Relaxed point defects in CuLiO2La2Se2 (P4/nmm)

Each is one defect in a periodic cell, named by the atoms that it adds and removes. Nearby atoms may have rearranged, and its site needn't be the most stable one. Unless it was free, the lattice is the bulk crystal's, which may come from another functional.

La in place of one O atom (Cu16La33Li16O31Se32, charge -2, atomic moments summing to 0.6 μB), loosely relaxed in r2SCAN:
128
Lattice="8.148 8.148 0 -8.148 8.148 0 0 0 17.8973" pbc="T T T"
Cu -3.672 6.969 0.194
Cu -3.652 11.373 0.164
Cu 2.002 2.801 0.528
Cu -6.15 7.396 0.529
Se 0.221 1.021 0.676
Cu -4.528 9.176 0.717
Se -2.958 4.994 1.44
Se -2.955 13.339 1.441
Se 1.044 5.096 1.479
Se 1.19 9.164 1.502
Se 1.045 13.238 1.48
Se 4.979 9.167 1.574
Se -2.434 9.161 1.656
La -6.202 9.167 2.875
La -0.954 3.069 3.103
La -0.952 15.264 3.103
La -4.702 6.826 3.195
La -0.826 7.12 3.211
La 3.148 7.166 3.179
La -0.825 11.21 3.211
La 3.147 11.166 3.179
La -4.698 11.507 3.19
O 1.195 2.969 4.342
O -6.953 7.215 4.345
O -0.906 1.018 4.361
O -2.924 3.03 4.407
O -0.871 5.02 4.436
O 5.226 7.154 4.407
O -0.87 13.312 4.435
O -4.915 4.978 4.534
O 3.235 5.205 4.532
O 1.151 7.114 4.476
O -0.832 9.165 4.501
O 3.157 9.166 4.466
O 1.15 11.217 4.476
O -2.815 7.077 4.556
O -2.814 11.254 4.555
La 1.154 5.041 5.618
La 5.216 9.166 5.613
La 1.153 13.289 5.62
La -2.864 5.024 5.718
La -2.846 9.167 5.669
La 1.145 9.166 5.703
La -2.862 13.308 5.717
La 0.986 1.018 5.843
Se -0.97 3.043 7.447
Se 3.104 7.129 7.448
Se -5.066 7.15 7.4
Se -5.065 11.183 7.399
Se 3.104 11.207 7.449
Se -0.97 15.293 7.45
Se -0.964 7.111 7.45
Se -0.964 11.225 7.451
Li -5.092 5.109 8.949
Li 3.056 5.076 8.947
Li 1.052 3.054 8.975
Li -1.009 5.097 8.982
Li -7.096 7.131 8.976
Li -3.054 7.133 8.951
Li 1.036 7.118 8.963
Li 5.093 7.132 8.982
Li -5.089 9.166 8.951
Li -1.018 9.167 8.955
Li 3.063 9.167 8.957
Li 7.125 9.168 8.993
Li -3.054 11.198 8.95
Li 1.036 11.215 8.964
Li 5.093 11.201 8.981
Li -1.009 13.236 8.983
Se -3.08 5.1 10.449
Se 5.067 5.081 10.448
Se 1 1.019 10.465
Se 0.998 5.079 10.463
Se -3.086 9.166 10.458
Se 0.988 9.166 10.451
Se 5.071 9.167 10.465
Se 0.998 13.252 10.465
La 2.918 7.128 12.24
La 2.918 11.204 12.242
La 2.922 3.039 12.318
La -1.128 3.053 12.281
La -5.225 7.145 12.318
La -1.145 7.141 12.272
La 7.02 7.13 12.281
La -1.145 11.191 12.273
O -1.142 5.108 13.441
O 2.915 5.115 13.427
O 4.95 7.128 13.4
O 4.95 11.204 13.401
O -1.142 13.225 13.442
O 2.915 13.218 13.429
O 0.877 3.045 13.487
O -3.164 7.149 13.466
O 0.892 7.139 13.461
O -5.229 9.166 13.519
O -1.148 9.166 13.496
O 2.907 9.166 13.45
O 7.017 9.165 13.48
O -3.164 11.183 13.467
O 0.891 11.194 13.464
O 0.877 15.287 13.487
La 4.947 9.166 14.645
La -3.197 5.086 14.692
La 0.873 5.105 14.712
La 4.951 5.099 14.692
La 0.873 9.165 14.719
La 0.873 13.229 14.713
La 0.863 1.018 14.814
La -3.189 9.166 14.762
Se 2.914 3.175 16.154
Se -5.231 7.013 16.158
Se -1.303 3.162 16.271
Se 6.845 7.023 16.271
Se -1.132 7.141 16.429
Se 2.9 7.159 16.355
Se -1.138 11.188 16.438
Se 2.899 11.172 16.353
Cu 6.358 9.167 17.414
Cu -0.939 5.095 17.814
Cu 2.958 5.21 17.84
Cu 4.887 7.135 17.822
Cu -0.716 9.163 17.821
Cu 3.149 9.167 17.82
Cu 4.884 11.199 17.821
Cu 2.947 13.13 17.827
Cu -0.936 13.241 17.814
Cu 0.898 7.087 17.878
Cu 0.899 11.244 17.878

La in place of one O atom (Cu16La33Li16O31Se32, charge -4, atomic moments summing to 0.9 μB), relaxed in r2SCAN:
128
Lattice="8.148 8.148 0 -8.148 8.148 0 0 0 17.8973" pbc="T T T"
Cu 0.99 7.063 0.016
Cu 0.989 11.268 0.015
Cu 2.035 2.859 0.417
Cu -6.111 7.328 0.417
Cu -3.697 7.088 0.471
Cu -3.699 11.246 0.467
Cu -4.671 9.168 1.092
Se -2.321 9.162 1.282
Se -3.01 5.034 1.539
Se 0.984 5.083 1.485
Se 5.14 5.15 1.528
Se 1.268 9.165 1.458
Se 0.985 13.244 1.488
Se 5.082 9.163 1.716
La -7.004 9.165 2.671
La -1.129 3.211 3.203
La 3.044 7.144 3.208
La -0.981 7.161 3.189
La -0.981 11.17 3.188
La 3.043 11.186 3.208
La -1.129 15.118 3.202
La 3.152 3.299 3.271
La -4.998 6.886 3.271
O -1.012 1.017 4.34
O 1.025 3.039 4.458
O -3.066 3.077 4.511
O -1.03 5.139 4.516
O -7.124 7.144 4.459
O 1.026 7.149 4.459
O 5.083 7.105 4.51
O -3.014 7.16 4.514
O -0.975 9.166 4.487
O 3.07 9.165 4.475
O -3.012 11.172 4.514
O 1.026 11.181 4.459
O -1.029 13.191 4.516
O 3.067 5.216 4.597
O 3.067 13.115 4.597
La 5.151 9.165 5.624
La 1.004 5.084 5.684
La -2.969 9.165 5.703
La 1.049 9.165 5.685
La 1.005 13.247 5.684
La -3.037 5.088 5.757
La -3.036 13.243 5.757
La 0.933 1.018 5.867
Se -1.041 3.077 7.438
Se -5.078 7.141 7.397
Se 7.105 7.104 7.442
Se -5.078 11.192 7.396
Se -1.015 7.141 7.465
Se 3.049 7.137 7.474
Se -1.015 11.191 7.465
Se 3.049 11.195 7.472
Li -0.95 1.018 8.933
Li 1.022 2.974 8.925
Li -5.104 5.118 8.947
Li 3.042 5.066 8.948
Li -7.126 7.211 8.926
Li -5.169 9.166 8.924
Li -1.024 5.086 8.971
Li -3.082 7.137 8.964
Li 1.017 7.121 8.972
Li 5.09 7.13 8.972
Li -1.031 9.166 8.976
Li 3.062 9.166 8.963
Li -3.082 11.191 8.965
Li 1.018 11.212 8.972
Li 5.092 11.2 8.969
Li -1.025 13.244 8.973
Se -3.069 5.1 10.439
Se 1.009 5.064 10.431
Se 5.077 5.079 10.44
Se -3.086 9.162 10.443
Se 1.007 9.166 10.45
Se 5.113 9.166 10.44
Se 1.012 13.269 10.429
Se 1.016 1.02 10.553
La 3.031 7.134 12.218
La 3.032 11.2 12.217
La -1.02 3.043 12.273
La 3.02 3.036 12.307
La -1.033 7.138 12.251
La 7.127 7.144 12.273
La -5.128 7.151 12.305
La -1.033 11.194 12.25
O -1.026 5.107 13.397
O 3.018 5.125 13.384
O 1.014 7.14 13.419
O 5.053 7.144 13.386
O -3.051 7.16 13.418
O 3.033 9.167 13.441
O -3.051 11.174 13.419
O 1.014 11.194 13.418
O 5.053 11.191 13.386
O -1.026 13.227 13.394
O 3.017 13.21 13.382
O 0.979 3.055 13.489
O -5.102 9.167 13.505
O -1.032 9.167 13.461
O 7.108 9.168 13.498
O 0.979 15.28 13.487
La -3.085 5.095 14.658
La 0.994 5.106 14.703
La 5.064 5.092 14.659
La 1.001 9.167 14.689
La 5.066 9.167 14.673
La 0.992 13.229 14.701
La 0.998 1.019 14.817
La -3.06 9.167 14.753
Se 3.139 3.224 16.12
Se -5.009 6.962 16.118
Se -1.254 3.25 16.259
Se 6.896 6.939 16.253
Se -0.94 7.12 16.31
Se -0.941 11.215 16.31
Se 3.008 7.16 16.392
Se 3.004 11.174 16.392
Cu -0.508 9.167 17.617
Cu 6.403 9.182 17.656
Se 0.59 1.018 17.821
Cu -3.131 3.181 17.808
Cu -1.028 5.172 17.828
Cu 5.026 7.024 17.81
Cu 3.461 9.171 17.824
Cu -1.023 13.169 17.824
Cu 3.007 5.166 17.863
Cu 3.003 13.172 17.861

La in place of one Se atom (Cu16La33Li16O32Se31, charge +1, atomic moments summing to 1.3 μB), relaxed in r2SCAN:
128
Lattice="8.148 8.148 0 -8.148 8.148 0 0 0 17.8973" pbc="T T T"
Cu -0.754 1.065 0.02
Cu 0.968 2.826 0.027
Cu 1.026 7.102 0.025
Cu -1.135 9.163 0.029
Cu 3.084 9.165 0.023
Cu 1.023 11.298 0.027
Se 1.028 5.039 1.437
Se -3.048 5.077 1.423
Se -3.228 9.15 1.446
Se 0.98 9.194 1.437
Se -3.048 13.23 1.428
Se 1.032 13.389 1.43
Se 5.13 9.153 1.452
La -7.002 9.077 2.511
La -1.159 3.188 3.114
La -1.187 15.102 3.14
La -4.879 6.908 3.192
La -0.984 7.135 3.172
La 3.033 7.149 3.17
La -0.996 11.177 3.178
La 3.044 11.16 3.174
La -4.912 11.378 3.154
O -0.947 0.996 4.193
O 1.038 2.985 4.199
O -7.105 7.149 4.258
O -5.114 9.142 4.27
O -1.016 5.105 4.434
O 1.02 7.122 4.396
O 5.057 7.107 4.444
O -1.021 9.158 4.391
O 3.057 9.158 4.4
O 1.021 11.201 4.39
O 5.076 11.195 4.435
O 3.076 5.13 4.451
O -2.992 7.083 4.467
O -3.011 11.217 4.457
O -1.033 13.196 4.451
O 3.098 13.17 4.466
La 1.024 5.049 5.59
La -3.078 9.158 5.608
La 1.018 9.162 5.644
La 5.132 9.155 5.586
La 1.023 13.26 5.604
La -3.021 5.052 5.735
La -7.123 9.156 5.679
La -3.05 13.238 5.732
Se -0.995 3.03 7.371
Se -5.101 7.135 7.378
Se -1.008 7.122 7.404
Se 3.055 7.127 7.401
Se -5.108 11.184 7.374
Se -1.013 11.196 7.408
Se 3.06 11.191 7.405
Se -1 15.289 7.373
Li -1.013 1.013 8.96
Li 1.022 3.048 8.963
Li -1.003 5.092 8.955
Li 3.045 5.094 8.952
Li -7.125 7.132 8.961
Li -3.05 7.135 8.956
Li 1.022 7.125 8.96
Li 5.089 7.139 8.956
Li -5.096 9.161 8.957
Li -1.018 9.161 8.959
Li 3.059 9.161 8.957
Li -3.053 11.191 8.958
Li 1.022 11.201 8.963
Li 5.091 11.186 8.959
Li -1.007 13.236 8.955
Li 3.049 13.233 8.953
Se 1.017 1.018 10.485
Se -3.052 5.088 10.463
Se 1.019 5.082 10.487
Se 5.092 5.092 10.464
Se -3.065 9.165 10.484
Se 1.018 9.165 10.491
Se 5.102 9.165 10.487
Se 1.019 13.25 10.485
La -1.022 3.06 12.294
La 3.049 3.061 12.297
La -5.1 7.142 12.295
La -1.024 7.135 12.285
La 3.051 7.136 12.288
La 7.126 7.139 12.298
La -1.024 11.209 12.288
La 3.049 11.21 12.285
O -1.023 1.027 13.521
O -3.064 3.063 13.502
O 1.012 3.063 13.52
O -1.024 5.102 13.504
O 3.05 5.101 13.508
O -7.137 7.139 13.521
O -3.06 7.138 13.503
O 1.012 7.136 13.506
O 5.086 7.135 13.508
O -5.101 9.176 13.523
O -1.026 9.173 13.509
O 3.05 9.174 13.507
O -3.059 11.211 13.509
O 1.012 11.212 13.508
O -1.023 13.246 13.51
O 3.047 13.247 13.504
La -3.062 5.099 14.727
La 1.011 5.099 14.734
La 5.088 5.098 14.732
La -3.064 9.173 14.732
La 1.012 9.174 14.729
La 5.087 9.175 14.731
La 1.013 13.252 14.735
La 1.008 1.03 14.758
Se -1.064 3.101 16.425
Se 3.066 3.107 16.447
Se -5.071 7.108 16.427
Se 7.078 7.12 16.449
Se -1.01 7.156 16.432
Se 3.028 7.155 16.415
Se -1.009 11.192 16.44
Se 3.03 11.196 16.429
Cu -7.16 7.432 17.822
Cu -5.443 9.194 17.806
Cu -0.984 5.137 17.871
Cu 3.05 5.163 17.88
Cu -3.018 7.141 17.863
Cu 5.025 7.139 17.867
Cu 5.054 11.143 17.858
Cu -3.023 11.155 17.863
Cu -0.989 13.2 17.875
Cu 3.045 13.202 17.873

La in place of one Se atom (Cu16La33Li16O32Se31, charge +3), loosely relaxed in r2SCAN:
128
Lattice="8.148 8.148 0 -8.148 8.148 0 0 0 17.8973" pbc="T T T"
Cu 1.017 7.074 0.012
Cu -1.09 9.164 0.001
Cu 3.12 9.165 0.003
Cu 1.017 11.26 0.01
Cu -0.721 1.015 0.111
Cu 1.02 2.767 0.13
Cu -7.128 7.403 0.129
Cu -5.376 9.165 0.109
Se -3.05 5.083 1.389
Se 1.018 9.165 1.428
Se -3.044 13.226 1.39
Se 1.025 5.012 1.454
Se -3.149 9.155 1.468
Se 5.183 9.159 1.464
Se 1.026 13.317 1.458
La -7.117 9.155 2.796
La -1.244 3.28 3.091
La -4.862 6.893 3.097
La -0.986 7.158 3.131
La 3.025 7.162 3.141
La -0.98 11.161 3.137
La 3.027 11.157 3.137
La -4.868 11.422 3.095
La -1.242 15.045 3.095
O -0.924 1.015 4.138
O 1.019 2.967 4.139
O -7.126 7.203 4.145
O -5.175 9.158 4.158
O -1.036 5.118 4.41
O 3.083 5.117 4.401
O -3.023 7.098 4.409
O 1.017 7.12 4.376
O 5.068 7.1 4.405
O -1.02 9.159 4.375
O 3.061 9.161 4.384
O -3.026 11.224 4.408
O 1.021 11.199 4.376
O 5.069 11.217 4.411
O -1.042 13.203 4.41
O 3.086 13.199 4.406
La 1.03 5.073 5.566
La -3.065 9.16 5.563
La 1.017 9.16 5.647
La 5.109 9.153 5.565
La 1.024 13.249 5.559
La -3.053 5.086 5.711
La 5.089 5.092 5.714
La 1.014 1.019 5.885
Se -0.978 3.013 7.326
Se -5.13 7.164 7.328
Se -5.128 11.162 7.325
Se -0.978 15.31 7.324
Se -1.022 7.123 7.361
Se 3.062 7.125 7.363
Se -1.025 11.21 7.361
Se 3.061 11.204 7.361
Li -1.005 5.102 8.943
Li 3.042 5.103 8.942
Li -3.045 7.142 8.946
Li 1.018 7.131 8.944
Li 5.082 7.142 8.946
Li -1.019 9.167 8.939
Li 3.054 9.166 8.943
Li -3.045 11.19 8.947
Li 1.017 11.203 8.942
Li 5.081 11.189 8.947
Li -1.006 13.23 8.943
Li 3.041 13.228 8.943
Li 1.02 3.063 8.976
Li -5.083 9.165 8.975
Li 7.121 9.164 8.973
Li 1.018 15.267 8.976
Se -3.057 5.093 10.439
Se 5.091 5.094 10.439
Se 1.017 1.018 10.454
Se 1.017 5.084 10.464
Se -3.063 9.167 10.467
Se 1.015 9.169 10.464
Se 5.101 9.166 10.466
Se 1.016 13.249 10.465
La -1.016 3.058 12.288
La 3.044 3.058 12.287
La -5.102 7.136 12.29
La -1.019 7.135 12.28
La 3.049 7.131 12.278
La 7.129 7.135 12.289
La -1.022 11.209 12.277
La 3.049 11.206 12.277
O -1.021 1.023 13.513
O -3.056 3.063 13.503
O 1.014 3.057 13.515
O -5.093 5.098 13.504
O -1.028 5.094 13.505
O 3.054 5.093 13.507
O -7.135 7.136 13.513
O -3.063 7.13 13.504
O 1.014 7.129 13.495
O 5.091 7.13 13.504
O -5.098 9.171 13.515
O -1.031 9.172 13.495
O 3.058 9.169 13.494
O -3.064 11.209 13.505
O 1.013 11.212 13.494
O -1.026 13.247 13.506
La 1.014 1.022 14.736
La -3.061 5.097 14.725
La 1.012 5.093 14.717
La 5.089 5.096 14.722
La -3.065 9.169 14.723
La 1.013 9.17 14.702
La 5.093 9.171 14.718
La 1.015 13.25 14.717
Se -1.003 7.149 16.424
Se 3.034 7.148 16.423
Se -1.006 11.19 16.432
Se 3.032 11.187 16.425
Se -1.007 3.047 16.519
Se 3.034 3.054 16.513
Se -5.11 7.139 16.511
Se 7.136 7.141 16.515
Cu -3.006 7.168 17.838
Cu 5.026 7.16 17.847
Cu -3.019 11.123 17.831
Cu 5.032 11.131 17.836
Cu -0.968 5.154 17.856
Cu 3.032 5.161 17.864
Cu -0.955 13.196 17.852
Cu 3.021 13.186 17.857

La in place of one Se atom (Cu16La33Li16O32Se31, charge +5), loosely relaxed in r2SCAN:
128
Lattice="8.148 8.148 0 -8.148 8.148 0 0 0 17.8973" pbc="T T T"
Cu 1.019 7.099 0.008
Cu -1.048 9.169 0.028
Cu 3.086 9.163 0.028
Cu 1.012 11.219 0.007
Se -3.056 5.091 1.403
Se -3.056 13.238 1.402
Se 1.019 9.162 1.476
Se 1.017 5.1 1.573
Se -3.044 9.164 1.58
Se 5.082 9.166 1.581
Se 1.02 13.225 1.573
La 1.018 1.018 2.607
La -1.266 3.301 3.151
La -4.846 6.882 3.152
La -0.98 7.167 3.213
La 3.017 7.167 3.214
La -0.978 11.162 3.214
La 3.015 11.162 3.216
La -4.844 11.448 3.154
La -1.264 15.029 3.15
O -0.86 1.017 4.017
O 1.019 2.901 4.02
O -7.13 7.283 4.019
O -5.249 9.166 4.016
O 1.018 7.123 4.445
O -1.021 9.164 4.448
O 3.059 9.164 4.446
O 1.018 11.203 4.447
O -1.038 5.116 4.475
O 3.076 5.117 4.474
O -3.032 7.111 4.476
O 5.069 7.109 4.475
O -3.029 11.22 4.474
O 5.068 11.221 4.475
O -1.036 13.214 4.474
O 3.074 13.215 4.474
La 1.02 5.1 5.638
La -3.043 9.166 5.643
La 5.077 9.166 5.643
La 1.02 13.224 5.641
La 1.02 9.163 5.729
La -3.057 5.092 5.802
La -7.125 9.167 5.825
La -3.055 13.238 5.8
Se -0.968 3.003 7.311
Se -5.144 7.177 7.31
Se -5.142 11.153 7.301
Se -0.968 15.325 7.301
Se -1.02 7.126 7.388
Se 3.06 7.125 7.387
Se -1.021 11.205 7.387
Se 3.057 11.204 7.388
Li -1 5.094 8.948
Li 3.037 5.093 8.946
Li -3.054 11.184 8.949
Li -1.001 13.237 8.948
Li 3.036 13.236 8.948
Li -1.012 1.016 8.964
Li 1.02 3.048 8.966
Li -7.131 7.134 8.966
Li -3.053 7.146 8.951
Li 1.019 7.127 8.964
Li 5.09 7.145 8.95
Li -5.099 9.166 8.963
Li -1.02 9.165 8.961
Li 3.057 9.165 8.961
Li 1.018 11.204 8.965
Li 5.089 11.184 8.951
Se -3.056 5.09 10.421
Se 5.091 5.089 10.421
Se 1.018 1.017 10.458
Se 1.019 5.07 10.458
Se -3.077 9.165 10.457
Se 1.018 9.165 10.458
Se 5.114 9.164 10.458
Se 1.017 13.261 10.459
La -1.027 7.123 12.229
La 3.062 7.122 12.23
La -1.026 11.208 12.233
La 3.062 11.208 12.231
La -1.014 3.048 12.259
La -5.098 7.135 12.258
La 7.133 7.134 12.258
La -5.097 11.196 12.259
O 1.017 7.123 13.45
O -1.016 1.017 13.504
O -3.052 3.06 13.489
O 1.018 3.051 13.503
O -5.089 5.096 13.489
O -1.023 5.088 13.489
O 3.059 5.087 13.491
O -7.13 7.131 13.503
O -3.06 7.123 13.489
O 5.095 7.123 13.49
O -5.097 9.165 13.504
O -1.023 9.165 13.452
O 3.058 9.164 13.451
O -3.06 11.208 13.49
O 1.018 11.206 13.451
O -1.024 13.244 13.49
La 1.017 1.017 14.71
La -3.056 5.091 14.684
La 1.018 5.109 14.659
La 5.092 5.092 14.685
La -3.039 9.165 14.656
La 1.018 9.164 14.653
La 5.074 9.166 14.656
La 1.018 13.221 14.659
Se -0.988 7.16 16.405
Se 3.028 7.153 16.405
Se -0.995 11.175 16.403
Se 3.022 11.169 16.404
Se -0.998 3.03 16.568
Se 3.024 3.024 16.569
Se -5.117 7.151 16.569
Se 7.159 7.159 16.57
Cu 1.014 3.468 17.762
Cu -4.671 9.163 17.772
Cu 6.708 9.168 17.773
Cu 1.02 14.854 17.761
Cu -0.979 5.227 17.875
Cu 3.014 5.22 17.874
Cu -2.926 7.166 17.856
Cu 4.967 7.167 17.854
Cu -2.932 11.163 17.854
Cu 4.959 11.161 17.856
Cu -0.98 13.109 17.873
Cu 3.016 13.102 17.875

La in place of one Se atom (Cu16La33Li16O32Se31, charge -1), loosely relaxed in r2SCAN:
128
Lattice="8.148 8.148 0 -8.148 8.148 0 0 0 17.8973" pbc="T T T"
Cu 1.012 6.954 0.018
Cu -0.987 9.187 -0.001
Cu 3.043 9.2 0
Cu -5.258 8.91 0.366
Cu 7.318 8.869 0.352
Cu -7.102 7.315 0.563
Se -3.062 5.119 1.404
Se 5.102 5.12 1.399
Se 1.023 13.084 1.439
Se 1.018 4.935 1.536
Se 1.024 9.056 1.477
Se -2.969 9.204 1.453
Se 5.019 9.203 1.453
La 1.019 1.426 2.45
La -1.275 3.237 3.136
La -4.998 7.007 3.085
La -0.968 11.179 3.146
La 3.007 11.18 3.146
La -4.837 11.38 3.124
La -1.112 15.15 3.083
La -1.01 7.146 3.155
La 3.05 7.145 3.151
O -1.009 1.052 4.183
O -7.129 7.213 4.22
O -5.102 9.201 4.189
O 1.017 3.064 4.385
O -1.078 5.132 4.437
O 3.115 5.128 4.434
O -3.044 7.131 4.43
O 1.02 7.119 4.398
O 5.08 7.129 4.424
O -1.013 9.158 4.407
O 3.05 9.157 4.409
O -2.987 11.232 4.449
O 1.02 11.184 4.412
O -1.009 13.213 4.42
O 3.047 13.216 4.427
O 5.021 11.234 4.453
La 1.015 1.033 5.615
La 1.017 5.051 5.579
La 1.017 9.149 5.637
La -3.073 9.163 5.573
La 5.115 9.161 5.569
La 1.015 13.272 5.561
La -3.083 5.12 5.689
La -3.023 13.271 5.682
Se -1.016 3.046 7.384
Se -1.028 7.14 7.414
Se 3.065 7.14 7.411
Se -5.115 7.154 7.374
Se 7.149 7.157 7.376
Se -5.092 11.195 7.382
Se -1.011 11.214 7.411
Se 3.047 11.213 7.411
Li 1.019 3.054 8.943
Li -1.017 5.095 8.944
Li 3.053 5.096 8.942
Li 1.018 7.13 8.95
Li -5.099 9.18 8.948
Li -1.025 9.177 8.95
Li -3.052 11.205 8.949
Li 5.089 11.204 8.949
Li -1.008 13.247 8.947
Li 3.043 13.246 8.949
Li -1.014 1.033 8.951
Li -7.13 7.147 8.955
Li -3.059 7.147 8.954
Li 5.095 7.148 8.953
Li 3.06 9.177 8.95
Li 1.018 11.215 8.956
Se 1.018 1.024 10.479
Se -3.063 5.101 10.458
Se 1.018 5.085 10.463
Se 5.097 5.102 10.457
Se -3.069 9.176 10.474
Se 1.018 9.172 10.474
Se 5.102 9.174 10.477
Se 1.016 13.261 10.473
La -1.014 3.057 12.312
La 3.046 3.057 12.315
La -5.094 7.132 12.312
La -1.014 7.137 12.285
La 3.047 7.139 12.287
La 7.13 7.13 12.303
La -1.019 11.208 12.294
La 3.053 11.208 12.299
O -1.015 1.016 13.514
O 1.015 3.046 13.52
O -1.016 5.109 13.472
O 3.049 5.111 13.47
O -3.045 7.142 13.483
O 1.015 7.139 13.503
O 5.079 7.141 13.48
O -5.1 9.166 13.517
O -1.021 9.171 13.507
O 3.055 9.172 13.512
O -3.052 11.204 13.485
O 1.016 11.209 13.504
O 5.087 11.203 13.489
O -1.018 13.238 13.489
O 3.051 13.238 13.492
O 1.015 15.279 13.508
La -3.051 5.105 14.737
La 1.016 5.086 14.743
La 5.082 5.105 14.737
La 1.016 9.169 14.741
La -7.134 9.147 14.8
La -3.069 9.172 14.751
La 5.102 9.17 14.752
La 1.015 13.252 14.752
Se -1.053 3.132 16.372
Se 3.083 3.134 16.363
Se -5.056 7.109 16.371
Se -1 7.14 16.444
Se 3.028 7.141 16.448
Se 7.08 7.095 16.37
Se -1.014 11.197 16.411
Se 3.036 11.205 16.415
Cu 1.017 2.392 17.691
Cu -3.094 7.206 17.849
Cu 5.119 7.219 17.846
Cu -3.088 11.189 17.829
Cu 5.099 11.185 17.824
Cu -0.969 13.267 17.85
Cu -5.118 5.145 17.857
Cu -0.94 5.092 17.891
Cu 2.973 5.084 17.892
Cu 1.005 11.066 17.882

La in place of one Se atom (Cu16La33Li16O32Se31, charge -3), loosely relaxed in r2SCAN:
128
Lattice="8.148 8.148 0 -8.148 8.148 0 0 0 17.8973" pbc="T T T"
Cu 1.018 11.207 0.009
Cu -0.843 1.376 0.348
Cu -5.281 9.555 0.345
Cu 0.998 2.938 0.756
Se -3.029 5.071 1.399
Se 5.058 5.07 1.4
Se 1.017 5.309 1.438
Se -2.927 9.142 1.405
Se 4.953 9.14 1.404
Se 1.014 9.204 1.508
Se 1.015 13.174 1.459
La -7.128 8.763 2.346
La -4.917 7.038 3.003
La 6.949 7.042 3.002
La -1.015 3.179 3.147
La 3.044 3.177 3.145
La -0.984 7.181 3.125
La 3.014 7.18 3.129
La -1.015 11.208 3.113
La 3.045 11.206 3.117
O -0.979 1.05 4.271
O -5.137 9.197 4.271
O -3.067 3.082 4.406
O -5.06 5.095 4.371
O -1.027 5.184 4.435
O 3.057 5.182 4.431
O -3.038 7.141 4.38
O 5.07 7.141 4.379
O -7.131 7.177 4.375
O 1.013 7.198 4.41
O -1.027 9.198 4.404
O 3.056 9.198 4.404
O -3.05 11.231 4.404
O 1.014 11.225 4.385
O -1.057 13.246 4.372
O 1.015 3.163 4.528
La -3.106 9.195 5.543
La 5.132 9.194 5.542
La 1.018 13.325 5.515
La 1.018 1.076 5.636
La -3.06 5.108 5.615
La 5.087 5.107 5.613
La 1.018 5.162 5.645
La 1.017 9.226 5.611
Se -1.031 3.056 7.419
Se -5.094 7.145 7.392
Se -1.028 7.147 7.429
Se 3.063 7.146 7.432
Se 7.128 7.144 7.391
Se -5.083 11.204 7.422
Se -1.023 11.212 7.41
Se 3.06 11.214 7.41
Li 1.018 3.044 8.943
Li -5.097 5.096 8.929
Li -1.025 5.093 8.947
Li 3.063 5.092 8.949
Li -7.13 7.131 8.929
Li -3.063 7.131 8.945
Li 5.1 7.131 8.946
Li -5.09 9.163 8.942
Li -1.029 9.172 8.938
Li 3.066 9.174 8.937
Li 7.128 9.163 8.941
Li -3.05 11.195 8.949
Li 1.019 11.212 8.93
Li 5.088 11.196 8.947
Li -1.014 13.243 8.929
Li 1.018 7.129 8.95
Se -3.061 5.084 10.464
Se 1.02 5.075 10.467
Se -7.128 9.15 10.475
Se -3.063 9.151 10.478
Se 1.02 9.16 10.464
Se 5.103 9.153 10.475
Se -3.045 13.231 10.467
Se 1.019 13.243 10.462
La -1.012 3.009 12.314
La -5.101 7.101 12.316
La -1.018 7.092 12.287
La 3.062 7.094 12.285
La -5.092 11.156 12.313
La -1.01 11.16 12.276
La 3.054 11.16 12.275
La -1.002 15.25 12.318
O 1.022 3.02 13.511
O -1.011 5.062 13.472
O 3.055 5.063 13.471
O -3.047 7.095 13.471
O 1.022 7.093 13.483
O 5.09 7.095 13.47
O -5.093 9.129 13.524
O -1.012 9.125 13.489
O 3.056 9.126 13.491
O 7.139 9.13 13.525
O -3.036 11.155 13.459
O 1.022 11.158 13.487
O 5.079 11.154 13.46
O -1.004 13.186 13.452
O 3.048 13.186 13.452
O 1.023 15.245 13.528
La -3.064 5.042 14.728
La 1.022 5.053 14.75
La 1.021 9.124 14.736
La -3.04 13.191 14.729
La -7.125 9.141 14.831
La -3.052 9.123 14.751
La 5.097 9.122 14.752
La 1.021 13.201 14.759
Se -1.09 3.05 16.295
Se -5.037 6.962 16.337
Se -5.013 11.207 16.291
Se -1.071 15.11 16.333
Se -1.002 7.077 16.389
Se 3.037 7.079 16.391
Se -1.006 11.128 16.391
Se 3.042 11.129 16.391
Cu -7.123 7.777 17.659
Cu -3.074 7.143 17.817
Cu 5.119 7.141 17.817
Cu 1.018 7.281 17.849
Cu -3.01 3.02 17.86
Cu -0.963 4.941 17.865
Cu 2.996 4.952 17.861
Cu -0.944 9.11 17.866
Cu 2.967 9.112 17.867
Cu -3.096 11.163 17.859
Cu 3.02 13.147 17.872
Cu -0.992 13.152 17.873
